Relaxed structures: F-43m CdS(110) on I-4 Cu2ZnGeTe4(100)

3 cells of CdS(110) on 1 of Cu2ZnGeTe4(100), with [001] along [010]; the film is strained by +2.2% and −4.1% in the plane and +0.3% along its normal. The learned potential PET-MAD placed the film on the substrate, for up to three pairs of terminations. DFT then relaxed up to 6 Å on each side of the interface, with the rest of the substrate held and the rest of the film rigid, and the same atoms of each slab alone.

The interface (33 Cd, 16 Cu, 8 Ge, 33 S, 32 Te and 8 Zn atoms), relaxed in r2SCAN+rVV10:
130
Lattice="5.9938 0 0 0 11.93 0 0 0 60.48" pbc="T T F"
Te 0.993 11.089 7.085
Te 4.999 1.145 7.29
Ge 0.539 3.12 8.514
Zn 2.905 0.108 8.739
Cu 0.443 9.621 9.007
Cu 3.014 5.899 9.519
Te 4.635 4.226 10.157
Te 1.389 7.577 10.157
Te 4.413 10.474 10.24
Te 1.523 1.527 10.405
Zn 5.919 5.911 11.717
Cu 5.96 11.893 11.71
Cu 3.034 3.007 11.796
Ge 2.985 8.943 11.787
Te 4.501 1.475 13.188
Te 1.432 10.455 13.249
Te 1.565 4.49 13.261
Te 4.489 7.44 13.321
Zn 2.997 0 14.753
Ge 0 2.983 14.753
Cu 2.997 5.965 14.753
Cu 0 8.947 14.753
Te 4.429 4.49 16.246
Te 1.504 7.44 16.185
Te 1.493 1.475 16.318
Te 4.562 10.455 16.258
Cu 0 0 17.75
Cu 2.997 2.983 17.75
Zn 0 5.965 17.75
Ge 2.997 8.947 17.75
Te 4.501 1.475 19.182
Te 1.432 10.455 19.243
Te 1.565 4.49 19.254
Te 4.489 7.44 19.315
Zn 2.997 0 20.747
Ge 0 2.983 20.747
Cu 2.997 5.965 20.747
Cu 0 8.947 20.747
Te 4.429 4.49 22.24
Te 1.504 7.44 22.179
Te 1.493 1.475 22.312
Te 4.562 10.455 22.251
Cu 0 0 23.744
Cu 2.997 2.983 23.744
Zn 0 5.965 23.744
Ge 2.997 8.947 23.744
Te 4.501 1.475 25.176
Te 1.565 4.49 25.248
Te 1.432 10.455 25.236
Te 4.489 7.44 25.309
Ge 0.056 2.919 26.68
Cu 5.898 9.03 26.73
Cu 2.959 6.013 26.765
Zn 3.046 11.872 26.782
Te 4.56 4.477 28.099
Te 1.467 7.607 28.134
Te 1.357 1.308 28.344
Te 4.523 10.427 28.421
Cu 2.759 3.158 29.131
Zn 0.04 6.019 29.631
Ge 2.749 9.111 29.932
Cu 5.669 0.103 29.961
Te 2.066 4.831 30.822
Te 4.049 7.046 31.141
Cd 1.503 10.378 32.014
S 5.923 0.478 32.116
S 5.876 8.472 32.571
Cd 1.069 2.675 32.676
S 5.258 4.385 32.739
Cd 0.901 6.224 33.16
Cd 4.403 0.387 34.224
S 2.704 10.431 34.321
S 2.659 2.252 34.575
Cd 4.275 8.491 34.553
S 2.727 6.48 34.812
Cd 4.024 4.326 34.865
S 5.612 0.368 36.51
Cd 1.358 10.438 36.511
S 5.7 8.49 36.645
Cd 1.221 2.296 36.653
S 5.744 4.358 36.709
Cd 1.134 6.449 36.756
Cd 4.252 0.424 38.702
S 2.696 2.414 38.702
Cd 4.252 4.401 38.702
S 2.696 6.39 38.702
Cd 4.252 8.378 38.702
S 2.696 10.367 38.702
S 5.693 0.425 40.781
Cd 1.255 2.413 40.782
S 5.693 4.402 40.781
Cd 1.255 6.389 40.782
S 5.693 8.379 40.781
Cd 1.255 10.366 40.782
Cd 4.252 0.424 42.861
S 2.696 2.414 42.861
Cd 4.252 4.401 42.861
S 2.696 6.39 42.861
Cd 4.252 8.378 42.861
S 2.696 10.367 42.861
S 5.693 0.425 44.94
Cd 1.255 2.413 44.941
S 5.693 4.402 44.94
Cd 1.255 6.389 44.941
S 5.693 8.379 44.94
Cd 1.255 10.366 44.941
Cd 4.252 0.424 47.02
S 2.696 2.414 47.02
Cd 4.252 4.401 47.02
S 2.696 6.39 47.02
Cd 4.252 8.378 47.02
S 2.696 10.367 47.02
Cd 1.205 2.427 49.034
Cd 1.205 6.404 49.034
Cd 1.205 10.38 49.034
S 5.644 0.44 49.135
S 5.644 4.417 49.135
S 5.644 8.393 49.135
S 2.684 2.442 51.096
S 2.684 6.419 51.096
S 2.684 10.395 51.096
Cd 4.231 0.453 51.299
Cd 4.231 4.43 51.299
Cd 4.231 8.406 51.299
Cd 0.818 2.445 52.708
Cd 0.818 6.421 52.708
Cd 0.818 10.398 52.708
S 5.569 0.456 53.405
S 5.569 4.432 53.405
S 5.569 8.409 53.405

The strained slab of F-43m CdS(110) alone (33 Cd and 33 S atoms), relaxed in r2SCAN+rVV10:
66
Lattice="5.9938 0 0 0 11.93 0 0 0 34.56" pbc="T T F"
S 5.583 0.429 6.735
S 5.584 4.407 6.737
S 5.583 8.383 6.736
Cd 0.835 2.419 7.426
Cd 0.835 6.395 7.426
Cd 0.835 10.372 7.427
Cd 4.248 0.429 8.844
Cd 4.249 4.406 8.845
Cd 4.248 8.383 8.844
S 2.698 2.418 9.042
S 2.698 6.393 9.042
S 2.698 10.37 9.042
S 5.66 0.423 11.008
S 5.66 4.399 11.009
S 5.659 8.376 11.008
Cd 1.22 2.41 11.105
Cd 1.22 6.387 11.105
Cd 1.22 10.363 11.105
Cd 4.265 0.416 13.123
S 2.709 2.405 13.122
Cd 4.265 4.393 13.123
S 2.709 6.382 13.122
Cd 4.265 8.369 13.123
S 2.709 10.359 13.122
S 5.706 0.417 15.201
Cd 1.268 2.404 15.202
S 5.706 4.394 15.201
Cd 1.268 6.381 15.202
S 5.706 8.37 15.201
Cd 1.268 10.358 15.202
Cd 4.265 0.416 17.282
S 2.709 2.405 17.281
Cd 4.265 4.393 17.282
S 2.709 6.382 17.281
Cd 4.265 8.369 17.282
S 2.709 10.359 17.281
S 5.706 0.417 19.36
Cd 1.268 2.404 19.361
S 5.706 4.394 19.36
Cd 1.268 6.381 19.361
S 5.706 8.37 19.36
Cd 1.268 10.358 19.361
Cd 4.265 0.416 21.441
S 2.709 2.405 21.44
Cd 4.265 4.393 21.441
S 2.709 6.382 21.44
Cd 4.265 8.369 21.441
S 2.709 10.359 21.44
Cd 1.218 2.419 23.454
Cd 1.218 6.395 23.454
Cd 1.218 10.372 23.454
S 5.658 0.432 23.555
S 5.658 4.408 23.555
S 5.658 8.385 23.555
S 2.697 2.433 25.517
S 2.697 6.41 25.517
S 2.697 10.387 25.517
Cd 4.245 0.445 25.719
Cd 4.245 4.421 25.719
Cd 4.245 8.398 25.719
Cd 0.832 2.436 27.128
Cd 0.832 6.413 27.128
Cd 0.832 10.39 27.128
S 5.582 0.447 27.825
S 5.582 4.424 27.825
S 5.582 8.401 27.825

The interface (33 Cd, 16 Cu, 8 Ge, 33 S, 32 Te and 8 Zn atoms), relaxed in r2SCAN+rVV10:
130
Lattice="5.9938 0 0 0 11.93 0 0 0 60.48" pbc="T T F"
Te 1.257 4.609 6.544
Te 4.768 1.416 6.581
Ge 0.028 3.064 8.114
Zn 3.227 0.761 8.402
Cu 2.703 5.321 8.365
Cu 0.016 8.982 9.306
Te 1.702 7.307 9.687
Te 4.49 4.423 9.813
Te 4.277 10.586 9.75
Te 1.372 1.569 9.894
Cu 2.991 2.973 11.302
Zn 0.014 5.985 11.272
Ge 2.981 8.937 11.334
Cu 5.935 11.85 11.257
Te 4.501 1.475 12.736
Te 1.565 4.49 12.808
Te 1.432 10.455 12.796
Te 4.489 7.44 12.868
Zn 2.997 0 14.301
Ge 0 2.983 14.301
Cu 2.997 5.965 14.301
Cu 0 8.947 14.301
Te 1.504 7.44 15.733
Te 4.429 4.49 15.793
Te 4.562 10.455 15.805
Te 1.493 1.475 15.865
Cu 0 0 17.297
Cu 2.997 2.983 17.297
Zn 0 5.965 17.297
Ge 2.997 8.947 17.297
Te 4.501 1.475 18.729
Te 1.565 4.49 18.802
Te 1.432 10.455 18.79
Te 4.489 7.44 18.862
Zn 2.997 0 20.294
Ge 0 2.983 20.294
Cu 2.997 5.965 20.294
Cu 0 8.947 20.294
Te 1.504 7.44 21.726
Te 4.429 4.49 21.787
Te 4.562 10.455 21.799
Te 1.493 1.475 21.859
Cu 0 0 23.291
Cu 2.997 2.983 23.291
Zn 0 5.965 23.291
Ge 2.997 8.947 23.291
Te 4.501 1.475 24.723
Te 1.565 4.49 24.795
Te 1.432 10.455 24.784
Te 4.489 7.44 24.856
Ge 0.015 2.979 26.241
Cu 0.035 8.911 26.217
Cu 3.004 5.935 26.35
Zn 3.01 0.002 26.364
Te 1.5 7.518 27.74
Te 4.635 4.586 27.827
Te 4.608 10.319 27.761
Te 1.251 1.346 27.906
Cu 2.991 2.93 28.401
Zn 5.726 6.541 29.304
Cu 0.267 11.306 29.32
Ge 3.008 8.985 29.398
Te 2.339 11.154 30.638
Te 3.884 7.093 30.918
S 5.854 1.193 32.82
S 5.974 5.17 32.789
S 5.857 9.171 32.984
Cd 1.227 7.205 33.447
Cd 1.295 11.134 33.356
Cd 1.18 3.127 33.487
Cd 4.594 5.19 34.915
Cd 4.581 1.179 34.975
S 3.032 3.2 35.107
S 3.016 7.145 35.149
Cd 4.535 9.174 35.078
S 2.992 11.167 35.173
S 5.973 1.234 37.127
S 5.957 5.17 37.099
Cd 1.561 3.208 37.189
Cd 1.533 7.144 37.209
S 0.002 9.15 37.169
Cd 1.515 11.167 37.218
Cd 4.57 1.209 39.238
S 3.014 3.198 39.237
Cd 4.57 5.185 39.238
S 3.014 7.175 39.237
Cd 4.57 9.162 39.238
S 3.014 11.151 39.237
S 0.017 1.21 41.317
Cd 1.573 3.197 41.318
S 0.017 5.186 41.317
Cd 1.573 7.174 41.318
S 0.017 9.163 41.317
Cd 1.573 11.15 41.318
Cd 4.57 1.209 43.397
S 3.014 3.198 43.396
Cd 4.57 5.185 43.397
S 3.014 7.175 43.396
Cd 4.57 9.162 43.397
S 3.014 11.151 43.396
S 0.017 1.21 45.476
Cd 1.573 3.197 45.477
S 0.017 5.186 45.476
Cd 1.573 7.174 45.477
S 0.017 9.163 45.476
Cd 1.573 11.15 45.477
Cd 4.57 1.209 47.556
S 3.014 3.198 47.555
Cd 4.57 5.185 47.556
S 3.014 7.175 47.555
Cd 4.57 9.162 47.556
S 3.014 11.151 47.555
Cd 1.522 3.211 49.57
Cd 1.522 7.188 49.57
Cd 1.522 11.165 49.57
S 5.962 1.224 49.671
S 5.962 5.201 49.671
S 5.962 9.178 49.671
S 3.001 3.226 51.632
S 3.001 7.203 51.632
S 3.001 11.18 51.632
Cd 4.549 1.237 51.834
Cd 4.549 5.214 51.834
Cd 4.549 9.191 51.834
Cd 1.136 3.229 53.244
Cd 1.136 7.206 53.244
Cd 1.136 11.182 53.244
S 5.887 1.24 53.941
S 5.887 5.217 53.941
S 5.887 9.193 53.941
